Relaxed structures: amorphous SiO2/HfO2 with an oxide layer of 75% La and 25% Ge

Each slab has the added oxide between SiO2 below and HfO2 above. Learned potentials melted, quenched and relaxed it. DFT then relaxed only its middle, for up to 12 steps.

A slab (Ge2Hf24La6O109Si24), relaxed in r2SCAN:
165
Lattice="10.5 0 0 0 10.5 0 0 0 29" pbc="T T F"
O 3.771 7.743 5.008
O 9.585 5.311 5.112
O 9.465 2.635 5.235
O 9.933 0.17 5.287
O 1.26 6.575 5.286
O 5.697 9.625 5.289
O 1.648 9.165 5.386
O 7.476 1.032 5.649
Si 2.315 7.725 5.705
O 9.752 8.157 5.665
O 6.062 6.858 5.78
Si 5.131 8.196 5.795
Si 10.224 6.617 5.85
Si 9.016 1.282 6.003
O 4.958 1.707 5.986
Si 9.757 3.975 6.04
Si 0.182 9.459 6.002
Si 6.038 0.501 6.112
O 5.662 4.224 6.354
O 0.708 3.971 6.757
Si 4.71 3.021 6.924
O 3.136 3.356 6.952
Si 5.891 5.716 6.954
O 8.655 4.036 7.229
O 2.402 7.455 7.315
O 9.818 6.382 7.422
O 4.741 8.423 7.366
O 9.345 1.273 7.623
O 0.458 9.829 7.578
O 6.136 0.165 7.672
Si 1.774 3.389 7.822
O 4.539 5.926 7.845
O 7.151 5.95 7.943
Si 8.667 5.42 8.063
Si 3.788 7.325 8.122
O 1.317 1.88 8.253
Si 0.189 0.711 8.412
O 5.104 2.772 8.468
Si 5.625 1.183 8.889
O 1.738 4.133 9.284
O 4.367 0.496 9.567
O 9.124 5.401 9.576
O 3.646 7.611 9.701
O 6.912 1.412 9.9
O 10.387 0.292 9.953
O 1.749 9.128 10.648
Si 1.453 3.826 10.861
O 9.582 8.395 10.92
Si 0.226 9.55 10.942
O 7.754 3.715 10.953
Si 8.927 4.793 11.024
Si 3.115 8.291 11.074
Si 6.773 2.42 11.172
O 1.525 2.298 11.4
O 5.247 2.721 11.43
O 10.423 4.214 11.388
La 3.655 1.132 11.531
O 2.565 4.617 11.725
O 4.093 9.245 11.917
O 8.613 6.085 11.997
O 2.616 7.158 12.103
Si 8.568 7.756 12.051
O 7.164 8.403 12.292
O 0.217 10.141 12.505
O 7.42 1.734 12.573
Si 2.569 5.759 12.879
La 0.085 2.05 13.324
O 8.854 3.644 13.482
O 9.456 7.877 13.464
O 1.226 5.672 13.73
O 4.508 0.966 13.828
Si 7.52 2.792 13.828
O 3.842 5.558 13.901
La 5.605 9.1 13.952
Ge 10.385 9.243 14.039
O 6.307 3.764 14.163
La 9.679 5.597 14.394
O 1.843 1.034 14.545
Si 3.398 1.324 14.913
O 9.448 10.468 14.863
O 1.034 8.613 15.116
O 7.797 2.013 15.259
O 0.325 3.514 15.263
O 7.066 7.595 15.298
O 4.104 7.965 15.346
O 3.429 2.898 15.453
Ge 3.938 6.287 15.493
O 3.696 0.349 16.187
La 5.816 3.208 16.232
O 6.287 10.311 16.177
O 2.515 5.67 16.449
Hf 8.255 0.417 16.521
Hf 1.77 3.634 16.451
O 5.15 5.463 16.574
O 8.998 6.375 16.597
Si 7.78 7.52 16.683
La 1.571 10.087 16.786
O 8.274 8.898 17.421
O 9.875 0.806 17.603
Hf 5.128 0.284 17.733
O 1.556 2.124 17.655
O 4.402 2.146 17.939
O 7.066 1.508 17.961
O 0.722 4.747 18.142
O 7.104 6.857 18.104
O 3.904 7.265 18.227
O 0.493 7.421 18.209
Hf 9.463 5.683 18.422
Hf 2.141 6.22 18.423
O 8.431 4.091 18.643
Hf 5.341 5.82 18.593
O 3.461 9.9 18.552
O 3.438 4.802 19.123
Hf 0.424 1.523 19.227
O 5.878 4.052 19.222
O 5.868 9.488 19.258
O 1.051 10.155 19.282
Hf 7.401 2.64 19.617
Hf 3.965 2.895 19.712
Hf 7.476 8.378 19.662
Hf 4.041 8.533 19.783
Hf 0.189 8.535 19.864
O 8.986 9.507 20.014
O 9.128 6.881 20.09
O 9.168 1.853 20.22
O 2.235 1.95 20.23
O 5.642 7.082 20.234
O 2.184 7.388 20.203
O 5.605 1.745 20.292
O 3.911 3.05 21.872
O 0.406 3.051 21.878
O 7.41 3.051 21.875
O 0.411 8.301 21.888
O 3.913 8.302 21.888
O 7.414 8.305 21.889
O 0.41 0.524 22.075
O 3.91 0.522 22.075
O 7.41 0.523 22.082
O 0.412 5.776 22.076
O 3.912 5.776 22.071
O 7.411 5.778 22.076
Hf 2.16 1.64 22.358
Hf 5.66 1.638 22.36
Hf 9.159 1.641 22.364
Hf 2.162 6.893 22.369
Hf 5.661 6.893 22.368
Hf 9.162 6.894 22.37
Hf 0.41 4.304 23.462
Hf 3.91 4.303 23.456
Hf 7.409 4.303 23.46
Hf 0.41 9.558 23.471
Hf 3.91 9.557 23.471
Hf 7.41 9.555 23.475
O 2.162 3.011 23.827
O 5.659 3.009 23.829
O 9.157 3.011 23.835
O 2.16 8.263 23.842
O 5.662 8.261 23.844
O 9.163 8.263 23.845
O 2.16 0.207 23.892
O 5.657 0.204 23.896
O 9.161 0.206 23.896
O 2.162 5.451 23.89
O 5.658 5.45 23.889
O 9.16 5.451 23.89

A slab (Ge2Hf24La6O109Si24), relaxed in r2SCAN:
165
Lattice="10.5 0 0 0 10.5 0 0 0 30" pbc="T T F"
O 0.125 0.099 5.468
O 0.422 7.996 5.526
O 2.744 9.601 5.675
O 8.546 9.056 5.772
O 8.246 1.367 5.892
Si 1.164 9.407 5.934
O 8.871 6.288 6.035
O 7.656 3.997 6.077
Si 9.131 0.048 6.175
Si 9.46 7.758 6.255
O 4.395 0.877 6.625
O 6.388 6.367 6.612
O 4.925 8.612 6.69
Si 7.702 5.45 6.811
Si 7.792 2.586 6.882
Si 3.871 9.848 6.86
O 3.899 6.18 7.332
O 3.931 3.467 7.436
Si 5.206 7.167 7.373
O 6.352 2.299 7.536
O 1.158 9.436 7.545
Si 4.771 2.083 7.668
O 9.299 10.493 7.804
O 9.624 7.905 7.891
O 8.867 2.793 8.093
Si 3.706 4.853 8.268
O 7.91 5.144 8.417
Si 10.282 9.322 8.352
O 3.472 9.816 8.448
O 5.641 7.363 8.938
O 2.251 5.004 8.967
O 4.45 1.598 9.181
Si 8.786 3.986 9.204
O 4.985 4.824 9.279
O 10.213 4.598 9.674
Si 3.842 0.201 9.78
Si 5.374 6.208 10.039
O 10.129 9.31 9.97
Si 1.244 4.759 10.204
O 7.856 3.57 10.416
O 3.978 6.595 10.701
O 5.049 10.091 10.745
O 2.637 0.43 10.833
O 1.528 3.369 11.026
O 6.531 5.999 11.147
O 1.509 6.001 11.225
O 2.376 8.473 11.342
Si 2.76 6.945 11.642
Si 9.871 9.48 11.56
Si 8.127 3.058 11.893
O 9.614 2.451 11.987
O 8.451 10.126 12.037
O 0.572 10.42 12.075
O 7.095 1.863 12.162
O 5.11 4.03 12.246
Si 2.119 9.86 12.184
Si 5.002 9.727 12.317
Si 0.612 2.966 12.352
O 9.982 8.078 12.421
Si 6.276 5.076 12.465
O 5.305 8.173 12.511
O 7.672 4.272 12.913
Si 7.553 0.557 13.013
La 3.727 2.449 13.01
O 0.262 4.415 13.013
O 3.589 10.27 12.987
O 3.323 6.722 13.183
O 1.517 2.075 13.292
O 6.076 10.435 13.301
Si 4.825 7.209 13.722
O 1.655 8.923 13.707
O 5.916 5.994 13.773
Si 0.223 8.123 13.874
O 8.109 1.075 14.431
O 2.774 4.407 14.536
Ge 1.076 4.887 14.461
O 0.693 6.626 14.483
O 4.703 2.453 15.143
O 4.668 7.941 15.128
O 9.954 8.807 15.092
La 6.916 3.351 15.498
O 0.356 3.878 15.668
La 2.514 7.733 15.886
La 9.237 0.131 16.231
Hf 3.577 3.988 16.414
O 8.428 5.084 16.423
La 4.841 0.362 16.56
O 5.434 4.684 16.757
O 2.401 5.625 16.899
O 2.666 2.317 16.999
O 8.911 2.482 17.005
Ge 9.729 4.053 16.983
O 7.215 9.755 17.01
O 2.835 9.541 17.09
O 6.305 1.939 17.338
La 7.105 6.01 18.143
O 0.256 4.436 18.374
O 0.99 7.662 18.626
O 8.938 0.498 18.734
O 8.803 7.667 18.683
O 1.088 0.464 18.751
O 3.725 0.667 18.825
O 3.247 4.08 18.813
O 3.433 7.418 18.809
Hf 2.234 2.14 18.916
Hf 7.539 2.107 18.91
Hf 2.007 5.871 18.926
Hf 7.627 9.299 18.923
O 8.181 4.034 18.987
Hf 2.258 9.274 19.048
O 6.074 8.102 19.182
O 6.54 0.307 19.726
O 5.827 2.641 20.049
O 5.727 5.646 20.022
O 0.626 2.488 20.205
Hf 10.175 0.588 20.349
Hf 9.749 4.18 20.313
Hf 4.671 7.397 20.347
Hf 10.029 7.564 20.303
Hf 4.821 0.799 20.442
Hf 4.546 4.121 20.386
O 0.644 5.782 20.436
O 0.77 9.296 20.58
O 3.679 9.342 20.706
O 8.664 2.234 20.804
O 3.357 2.313 20.814
O 3.286 5.82 20.821
O 8.693 9.311 20.803
O 8.678 5.907 20.856
O 4.563 0.579 22.464
O 9.816 0.58 22.476
O 4.564 4.086 22.469
O 9.815 4.082 22.477
O 4.563 7.578 22.466
O 9.816 7.577 22.476
O 2.037 0.579 22.662
O 7.288 0.58 22.666
O 2.034 4.082 22.657
O 7.289 4.081 22.666
O 2.033 7.576 22.662
O 7.287 7.58 22.669
Hf 3.153 2.332 22.944
Hf 3.154 5.83 22.949
Hf 3.151 9.328 22.946
Hf 8.406 2.33 22.957
Hf 8.405 5.832 22.96
Hf 8.403 9.33 22.958
Hf 0.571 0.578 24.057
Hf 5.814 0.579 24.051
Hf 0.571 4.079 24.058
Hf 5.817 4.08 24.054
Hf 0.569 7.577 24.06
Hf 5.813 7.58 24.055
O 4.521 2.331 24.418
O 9.775 2.33 24.431
O 4.519 5.839 24.427
O 9.773 5.836 24.437
O 4.52 9.331 24.419
O 9.776 9.331 24.43
O 1.718 2.332 24.473
O 6.962 2.33 24.478
O 1.718 5.825 24.48
O 6.961 5.828 24.482
O 1.719 9.327 24.479
O 6.962 9.33 24.482

A slab (Ge2Hf24La6O109Si24), relaxed in r2SCAN:
165
Lattice="10.5 0 0 0 10.5 0 0 0 29" pbc="T T F"
O 7.008 1.477 5.065
O 7.602 4.289 5.098
O 7.91 9.407 5.15
O 3.692 1.853 5.265
O 8.846 6.849 5.323
O 3.615 4.779 5.365
O 2.352 7.379 5.441
O 5.194 10.15 5.469
O 0.074 8.82 5.673
Si 6.789 10.482 5.709
Si 7.038 2.917 5.835
O 2.514 9.981 5.767
Si 9.007 8.393 5.876
Si 3.836 0.393 6.019
Si 3.943 3.288 6.019
Si 7.943 5.652 5.97
Si 2.973 6.073 6.188
Si 1.629 8.667 6.161
O 6.534 6.389 6.282
O 5.534 3.272 6.375
O 1.665 5.462 6.939
O 8.116 2.613 7
O 2.869 3.189 7.249
O 4.109 6.675 7.194
O 8.678 5.124 7.334
O 6.96 10.434 7.33
O 8.649 8.45 7.474
O 3.984 0.674 7.624
O 0.127 3.354 7.553
Si 5.672 6.67 7.614
Si 1.584 4.051 7.717
Si 9.042 3.619 7.848
O 1.655 8.47 7.787
Si 7.398 9.168 8.25
O 6.181 8.06 8.309
O 5.913 5.393 8.582
Si 3.837 0.67 9.243
O 1.779 4.212 9.35
Si 1.554 8.97 9.344
O 8.937 3.477 9.433
O 7.92 9.83 9.619
O 2.516 10.249 9.554
O 3.481 2.196 9.714
O 0.019 9.341 9.773
O 5.16 0.263 10.028
Si 5.758 4.853 10.117
Si 3.034 3.616 10.26
O 6.321 3.404 10.446
O 4.132 4.771 10.385
O 2.007 7.795 10.382
Si 9.117 9.191 10.584
O 8.634 7.638 10.701
O 6.377 6.078 11.009
La 6.872 1.316 11.054
La 10.303 4.182 11.107
O 2.267 3.388 11.679
Si 7.698 6.687 11.694
Si 1.692 7.443 11.938
O 8.933 10.126 11.872
O 8.735 5.541 12.153
O 0.936 6.033 12.157
O 9.591 2.376 12.447
O 0.652 8.485 12.654
O 1.926 1.018 12.809
O 3.092 7.378 12.811
O 7.404 7.57 13.014
Si 2.461 2.486 13.059
O 6.02 0.448 13.307
O 7.182 2.924 13.415
La 0.053 0.099 13.517
O 4.006 2.587 13.611
Si 8.759 2.821 13.743
La 9.879 6.816 13.934
O 1.724 3.304 14.251
O 9.339 4.216 14.375
Si 3.11 7.068 14.395
La 6.325 9.004 14.395
Hf 5.755 2.075 14.501
O 8.957 1.605 14.84
O 3.475 5.584 14.876
O 8.962 8.846 15.089
O 1.715 7.482 15.171
O 4.149 8.093 15.195
Hf 3.256 3.694 15.506
O 5.28 3.746 15.592
O 7.877 5.976 15.744
Si 8.913 4.76 15.881
O 6.357 1.069 16.148
O 3.385 1.681 16.149
O 0.67 1.569 16.343
O 10.345 5.265 16.436
O 8.162 3.524 16.586
O 1.973 9.944 16.562
Hf 9.274 1.788 16.836
Hf 2.756 8.201 16.845
Ge 8.578 8.705 16.775
Si 2.102 1.025 16.883
O 6.776 8.657 16.851
La 6.108 5.282 17.26
O 2.63 3.912 17.5
O 9.133 10.273 17.52
O 9.291 7.452 17.727
O 1.967 6.595 17.829
O 4.493 7.319 17.884
O 4.561 10.02 17.947
Hf 5.859 1.283 18.04
Hf 0.936 4.878 18.135
O 5.244 3.183 18.212
O 10.214 3.178 18.156
O 2.309 1.214 18.526
Ge 5.769 8.645 18.495
O 7.807 1.845 18.57
O 7.674 4.943 19
O 2.317 8.645 19.091
O 6.758 10.126 19.13
O 6.849 7.41 19.156
Hf 3.648 3.467 19.406
Hf 8.805 3.406 19.536
Hf 3.236 6.766 19.535
Hf 8.64 6.797 19.497
Hf 3.288 10.282 19.577
Hf 8.702 10.41 19.588
O 2.178 4.962 19.785
O 4.653 5.175 19.922
O 10.02 5.17 19.913
O 4.53 1.546 19.995
O 9.778 1.514 20.118
O 4.661 8.607 20.073
O 9.557 8.649 20.058
O 8.657 3.343 21.667
O 3.407 3.354 21.666
O 8.656 6.846 21.67
O 3.406 6.862 21.67
O 8.656 10.342 21.672
O 3.407 10.36 21.673
O 0.686 3.35 21.868
O 5.936 3.351 21.862
O 0.684 6.855 21.87
O 5.936 6.854 21.864
O 0.686 10.353 21.868
O 5.936 10.351 21.866
Hf 4.824 5.102 22.148
Hf 4.821 1.601 22.151
Hf 10.072 1.6 22.154
Hf 10.074 5.1 22.153
Hf 4.819 8.603 22.155
Hf 10.07 8.602 22.157
Hf 7.409 3.345 23.252
Hf 2.161 3.353 23.255
Hf 7.407 6.846 23.255
Hf 2.159 6.856 23.256
Hf 7.405 10.346 23.257
Hf 2.156 10.355 23.26
O 3.454 1.609 23.628
O 8.701 1.594 23.625
O 3.457 5.106 23.62
O 8.706 5.09 23.625
O 3.452 8.607 23.63
O 8.701 8.591 23.631
O 1.011 1.605 23.684
O 6.26 1.599 23.679
O 1.016 5.105 23.679
O 6.263 5.099 23.676
O 1.009 8.608 23.686
O 6.259 8.599 23.683

A slab (Ge2Hf24La6O109Si24), relaxed in r2SCAN:
165
Lattice="10.5 0 0 0 10.5 0 0 0 30" pbc="T T F"
O 0.666 5.363 5.483
O 9.705 2.914 5.565
O 4.953 0.424 5.923
O 2.442 7.147 5.852
O 10.183 0.298 5.992
O 7.594 1.298 6.003
O 0.193 8.203 6.089
O 2.316 9.972 6.089
Si 9.18 1.547 6.341
Si 10.303 4.247 6.298
O 4.221 5.457 6.331
Si 0.956 6.766 6.306
O 5.508 2.968 6.458
Si 6.073 1.426 6.605
O 6.653 5.391 6.596
O 4.506 8.368 6.551
Si 0.749 9.684 6.555
Si 3.874 9.891 6.626
O 9.153 5.271 6.757
Si 3.725 6.947 6.788
Si 5.353 4.503 6.975
O 0.578 3.699 7.619
Si 7.882 5.614 7.601
O 9.308 1.839 7.94
O 0.909 6.389 7.905
O 6.154 0.969 8.171
O 0.769 9.697 8.188
O 3.804 10.355 8.19
O 7.91 7.113 8.252
O 3.369 6.848 8.385
O 5.13 4.514 8.597
Si 10.492 2.656 8.715
O 7.689 4.542 8.823
Si 4.909 0.551 9.14
O 1.204 1.643 9.093
Si 2.011 6.292 9.091
Si 0.695 0.115 9.509
O 2.323 4.814 9.722
Si 6.072 4.832 9.939
Si 7.981 7.053 9.871
O 4.211 1.748 9.97
O 9.801 3.395 9.96
O 9.681 0.017 10.12
O 6.474 6.472 10.176
O 5.404 9.949 10.162
O 1.721 7.241 10.387
O 9.008 5.992 10.541
O 7.999 8.511 10.53
Si 8.705 4.346 10.711
O 1.594 10.125 10.762
O 4.706 5.098 10.947
O 7.092 4.046 11.008
Si 3.172 4.616 11.123
La 4.998 8.119 11.175
Si 8.707 9.828 11.21
Si 4.059 1.831 11.584
O 7.61 0.395 11.668
O 3.204 3.168 11.795
Si 1.943 7.054 12.022
O 0.825 1.775 12.11
Si 1.649 0.383 12.214
O 2.381 5.509 12.219
O 5.496 1.742 12.267
O 9.345 4.135 12.263
O 3.228 0.673 12.378
O 3.156 7.982 12.525
O 9.403 9.273 12.548
Si 6.398 0.473 12.744
O 0.605 7.36 12.865
O 5.684 9.534 12.912
Ge 10.308 2.859 13.034
O 1.231 9.905 13.435
Si 0.059 8.747 13.56
O 9.196 1.695 13.658
O 6.829 0.948 14.243
O 0.429 3.777 14.356
La 8.722 5.444 14.748
Si 8.034 1.978 14.751
O 7.45 3.486 14.819
La 3.986 9.163 14.775
O 10.081 8.398 15.028
O 7.534 7.231 15.55
O 3.888 0.733 15.695
O 4.523 7.074 15.875
O 3.385 3.543 16.102
O 2.023 5.573 16.133
O 8.384 1.414 16.185
Hf 1.264 3.612 16.226
O 1.317 1.635 16.317
La 5.311 2.297 16.328
O 2.268 9.18 16.315
O 5.905 9.341 16.394
O 9.839 4.95 16.599
Ge 6.155 7.488 16.618
La 8.486 9.684 16.602
Hf 3.847 5.397 16.988
La 1.001 7.335 17.129
Hf 2.507 0.392 17.212
O 5.977 5.684 17.231
O 10.392 9.257 18.019
O 4.278 1.13 18.235
O 6.988 8.147 18.179
O 0.689 3.398 18.26
O 4.575 3.794 18.36
O 7.544 0.332 18.496
O 7.59 3.233 18.533
O 3.129 6.366 18.548
O 4.021 8.953 18.51
Hf 9.63 4.74 18.642
Hf 5.689 10.026 18.76
O 0.154 6.283 18.937
Hf 6.289 4.771 19.057
O 1.644 0.685 19.18
O 8.037 5.792 19.367
Hf 7.789 1.778 19.921
Hf 4.262 2.389 19.928
Hf 3.865 7.618 19.924
Hf 0.337 9.611 19.865
Hf 0.681 2.307 19.979
O 5.61 6.383 20.034
O 9.678 0.851 20.105
Hf 7.462 7.547 20.071
O 5.83 1.028 20.191
O 9.45 3.44 20.385
O 2.443 3.159 20.487
O 2.146 8.684 20.466
O 9.137 8.66 20.488
O 5.808 8.836 20.465
O 5.807 3.515 20.57
O 0.553 7.448 22.139
O 4.047 7.447 22.149
O 7.546 7.449 22.142
O 0.544 2.198 22.157
O 4.047 2.195 22.152
O 7.546 2.199 22.151
O 0.552 4.723 22.341
O 4.05 4.723 22.342
O 7.55 4.726 22.34
O 0.551 9.978 22.335
O 4.052 9.974 22.348
O 7.549 9.976 22.343
Hf 2.301 3.607 22.635
Hf 5.8 3.609 22.631
Hf 9.299 3.611 22.636
Hf 2.299 8.86 22.627
Hf 5.8 8.861 22.633
Hf 9.3 8.864 22.621
Hf 0.549 0.943 23.737
Hf 4.051 0.946 23.737
Hf 7.55 0.948 23.735
Hf 0.553 6.2 23.725
Hf 4.051 6.194 23.732
Hf 7.551 6.199 23.727
O 2.299 2.24 24.111
O 5.798 2.24 24.106
O 9.293 2.244 24.113
O 2.294 7.492 24.102
O 5.803 7.489 24.105
O 9.301 7.494 24.092
O 2.302 5.049 24.157
O 5.801 5.048 24.155
O 9.302 5.054 24.155
O 2.296 10.297 24.156
O 5.803 10.298 24.163
O 9.302 10.3 24.153

A slab (Ge2Hf24La6O109Si24), relaxed in r2SCAN:
165
Lattice="10.5 0 0 0 10.5 0 0 0 30" pbc="T T F"
O 9.567 7.525 5.379
O 6.724 8.22 5.358
O 1.742 6.793 5.835
O 4.538 7.1 5.879
Si 8.147 7.855 6.147
Si 5.357 8.448 6.296
Si 0.199 6.823 6.358
O 7.968 3.675 6.528
O 10.166 5.298 6.607
Si 3.17 6.574 6.607
O 4.016 9.436 6.638
O 6.979 1.038 6.82
O 5.403 3.307 6.808
O 3.407 5.007 6.859
O 8.493 9.266 6.929
O 7.877 6.436 6.992
Si 6.842 2.643 7.156
Si 8.683 5.002 7.213
Si 7.304 10.127 7.641
O 6.141 8.973 7.653
Si 4.506 4.257 7.775
O 0.11 7.643 7.76
O 3.148 7.397 8.012
Si 3.329 9.028 8.087
O 1.824 9.548 8.336
O 5.345 5.358 8.688
O 6.963 2.756 8.766
O 3.683 3.305 8.786
O 8.854 4.557 8.787
Si 0.592 8.653 8.923
O 7.638 0.006 9.168
O 9.391 1.949 9.413
O 4.172 9.455 9.403
O 10.077 9.801 9.407
Si 8.339 3.184 9.516
Si 9.032 0.411 9.885
O 0.984 7.785 10.231
Si 3.238 3.785 10.289
O 1.842 4.671 10.3
Si 5.52 5.742 10.254
O 5.041 7.234 10.457
O 7.049 5.723 10.78
Si 4.502 8.704 10.803
O 4.492 4.652 10.985
O 8.028 3.431 11.08
O 3.026 2.487 11.225
O 9.754 5.311 11.413
O 8.859 0.371 11.473
Si 0.841 4.965 11.589
O 3.132 8.422 11.648
O 5.571 9.575 11.61
Si 8.162 4.939 11.699
Si 1.638 7.845 11.707
O 1.493 6.309 12.309
O 1.18 0.925 12.371
Si 2.035 2.296 12.511
O 1.047 3.61 12.467
O 0.824 8.764 12.752
Si 8.611 0.676 13.031
O 7.641 5.094 13.218
Si 5.703 9.884 13.227
O 7.114 0.263 13.434
O 8.916 2.24 13.384
O 4.434 0.337 13.528
Si 0.843 10.239 13.46
O 2.87 2.355 13.883
O 9.76 10.394 13.918
La 5.061 3.938 14.023
O 5.734 8.527 14.033
O 10.02 4.662 14.284
O 3.848 5.674 14.4
Si 9.618 3.132 14.548
O 1.923 10.282 14.631
Ge 3.428 0.832 14.944
La 1.684 6.116 15.146
O 0.337 2.232 15.176
Hf 8.204 5.392 15.22
O 4.929 2.099 15.463
O 6.322 5.043 15.64
O 8.502 3.305 15.738
La 5.182 7.259 15.803
O 7.705 7.356 15.837
O 4.16 10.133 16.195
O 2.061 4.123 16.254
Si 1.393 2.671 16.372
O 9.879 6.23 16.41
O 2.558 1.57 16.512
O 2.942 7.27 16.548
La 9.086 0.975 16.949
Ge 9.039 7.681 16.923
O 9.887 9.205 17.005
O 6.978 0.023 17.059
Hf 5.324 1.017 17.072
O 0.439 2.674 17.706
La 2.971 8.966 18.137
O 5.295 7.947 18.368
O 5.278 2.563 18.483
La 3.251 4.088 18.46
O 8.416 7.842 18.631
O 8.31 2.58 18.755
O 5.188 5.258 18.827
O 1.046 7.757 18.776
O 1.128 0.011 18.858
O 4.938 0.007 18.881
O 8.36 5.133 18.882
O 1.206 5.064 18.957
Hf 6.643 9.22 19.113
O 8.512 10.413 19.064
Hf 10.039 3.952 19.151
Hf 6.696 3.909 19.278
Hf 10.184 9.119 19.319
O 3.031 2.364 20.003
O 3.198 7.655 20.189
Hf 4.888 6.612 20.332
Hf 4.799 1.309 20.426
O 10.264 2.425 20.437
Hf 1.442 6.523 20.369
Hf 8.386 6.534 20.448
Hf 1.465 1.146 20.462
Hf 8.39 1.335 20.483
O 6.681 7.753 20.557
O 6.598 2.485 20.711
O 3.205 5.241 20.816
O 10.046 7.688 20.76
O 6.619 10.454 20.828
O 3.16 0.032 20.945
O 10.034 5.135 20.881
O 6.699 5.179 20.904
O 10.155 10.431 20.963
O 1.386 1.103 22.549
O 4.898 1.104 22.547
O 8.391 1.11 22.547
O 1.395 6.353 22.542
O 4.889 6.355 22.544
O 8.39 6.358 22.541
O 1.392 3.823 22.738
O 4.891 3.825 22.734
O 8.391 3.83 22.742
O 1.389 9.075 22.739
O 4.89 9.077 22.743
O 8.39 9.08 22.738
Hf 3.141 4.941 23.025
Hf 6.64 4.944 23.024
Hf 10.142 4.942 23.024
Hf 3.14 10.19 23.03
Hf 6.64 10.196 23.032
Hf 10.14 10.195 23.031
Hf 1.39 2.356 24.132
Hf 4.892 2.358 24.129
Hf 8.39 2.357 24.133
Hf 1.389 7.603 24.128
Hf 4.889 7.604 24.131
Hf 8.389 7.608 24.126
O 3.143 1.061 24.499
O 6.644 1.063 24.507
O 10.138 1.062 24.508
O 3.141 6.309 24.5
O 6.639 6.312 24.499
O 10.143 6.311 24.496
O 3.141 3.503 24.555
O 6.638 3.506 24.553
O 10.142 3.505 24.556
O 3.137 8.751 24.558
O 6.64 8.754 24.556
O 10.138 8.753 24.555

A slab (Ge2Hf24La6O109Si24), relaxed in r2SCAN:
165
Lattice="10.5 0 0 0 10.5 0 0 0 30" pbc="T T F"
O 8.241 4.316 5.497
O 5.349 4.508 5.629
O 0.232 5.026 5.616
O 10.277 2.437 6.018
O 2.716 5.594 6.03
O 0.695 7.567 6.086
Si 9.689 3.949 6.202
Si 6.854 4.629 6.311
O 0.072 10.287 6.265
Si 1.188 6.043 6.434
O 2.595 9.152 6.445
O 8.18 1.117 6.459
Si 3.985 4.705 6.555
O 5.634 1.477 6.678
Si 9.772 1.103 6.817
O 3.477 3.138 6.793
O 6.851 6.189 6.821
Si 0.996 9.025 6.753
O 5.046 8.304 7.258
Si 7.044 1.832 7.373
Si 4.295 1.884 7.491
O 6.988 3.467 7.463
Si 3.743 9.258 7.595
O 3.729 0.395 7.808
O 9.613 4.097 7.83
O 4.532 5.652 7.805
Si 5.669 6.847 7.761
O 0.929 5.877 8.045
O 0.747 9.041 8.364
O 9.845 1.242 8.468
O 7.288 1.22 8.869
O 4.702 2.615 8.875
Si 10.188 5.199 8.868
O 3.22 8.6 8.988
O 8.946 6.193 9.152
O 6.398 7.083 9.186
Si 8.709 1.486 9.62
O 8.46 8.721 9.733
Si 1.736 8.83 9.656
Si 7.895 7.213 9.78
O 2.912 4.084 10.164
O 8.804 2.938 10.335
Si 4.061 2.994 10.293
O 0.095 4.705 10.403
O 1.321 7.606 10.573
O 1.931 10.15 10.602
O 8.832 0.497 10.874
O 5.395 3.535 11.047
O 3.498 1.714 11.143
Si 8.24 9.513 11.15
Si 9.623 3.798 11.431
La 2.377 5.828 11.416
O 7.784 6.98 11.372
O 6.624 9.469 11.376
Si 2.889 0.336 11.724
O 4.155 9.912 12.216
O 8.524 4.72 12.287
O 9.084 9.036 12.423
O 5.978 5.578 12.537
O 10.373 3.063 12.635
Si 5.319 4.095 12.55
Si 7.526 6.003 12.578
Si 5.686 9.614 12.684
O 1.918 0.659 12.981
O 3.781 4.2 12.976
O 6.332 3.19 13.439
O 6.473 0.295 13.49
O 1.173 5.671 13.513
O 3.379 7.01 13.609
O 5.692 8.222 13.558
La 10.486 9.958 13.761
La 2.167 2.894 13.982
O 7.859 6.443 14.098
Ge 6.07 1.716 14.421
Si 1.953 6.718 14.433
Si 4.7 7.363 14.538
O 1.441 8.288 14.578
La 8.758 3.774 14.685
O 4.382 1.541 14.769
O 5.048 5.99 15.315
O 0.283 3.109 15.54
O 8.88 8.502 15.483
O 7.217 2.224 15.613
Si 8.212 6.989 15.642
O 4.26 8.418 15.729
O 9.423 0.54 15.824
O 1.807 0.528 15.939
O 3.143 3.569 16.036
O 2.255 6.213 15.953
O 9.172 5.746 16.061
Hf 2.41 9.155 16.297
Ge 8.217 9.901 16.43
O 6.49 9.987 16.383
O 7.002 7.274 16.676
Hf 0.324 1.673 16.919
Hf 3.931 5.182 16.864
La 4.095 1.714 17.024
O 0.948 8.354 17.228
La 0.47 5.423 17.728
Hf 5.695 8.476 17.662
O 3.668 9.779 17.852
O 5.009 3.668 17.999
O 4.445 6.931 18.139
O 9.796 3.082 18.182
O 8.482 9.698 18.178
O 1.929 2.103 18.261
O 0.084 0.294 18.445
O 2.625 5.165 18.456
O 9.461 6.966 18.568
Hf 0.227 8.647 19.025
O 5.807 10.119 19.087
O 6.888 7.995 19.509
O 7.161 4.686 19.709
O 1.465 7.238 19.654
Hf 1.099 1.237 19.793
O 7.091 1.939 19.805
Hf 3.305 6.527 19.837
Hf 8.689 3.206 19.863
Hf 5.532 3.36 19.862
O 1.849 9.94 19.879
Hf 7.613 9.944 19.926
Hf 3.889 10.122 19.891
Hf 8.192 6.529 19.996
O 4.289 1.586 20.35
O 9.752 1.565 20.549
O 4.439 4.939 20.537
O 9.606 4.954 20.469
O 4.239 8.312 20.516
O 9.259 8.588 20.522
O 3.023 3.215 22.134
O 8.273 3.209 22.134
O 3.022 6.71 22.133
O 8.272 6.713 22.133
O 3.021 10.209 22.132
O 8.271 10.211 22.134
O 0.302 3.21 22.33
O 5.551 3.21 22.331
O 0.3 6.706 22.33
O 5.551 6.712 22.329
O 0.298 10.209 22.33
O 5.552 10.211 22.33
Hf 4.439 1.46 22.614
Hf 9.687 1.46 22.616
Hf 4.437 4.961 22.617
Hf 9.687 4.958 22.617
Hf 4.437 8.461 22.616
Hf 9.686 8.457 22.616
Hf 1.775 3.209 23.72
Hf 7.025 3.21 23.72
Hf 1.774 6.707 23.72
Hf 7.023 6.71 23.719
Hf 1.773 10.208 23.717
Hf 7.025 10.21 23.721
O 0.63 1.46 24.143
O 3.071 1.462 24.085
O 5.879 1.46 24.145
O 8.322 1.463 24.091
O 0.628 4.958 24.146
O 3.071 4.963 24.092
O 5.878 4.962 24.144
O 8.319 4.961 24.088
O 0.63 8.458 24.14
O 3.072 8.46 24.09
O 5.88 8.463 24.143
O 8.322 8.46 24.092
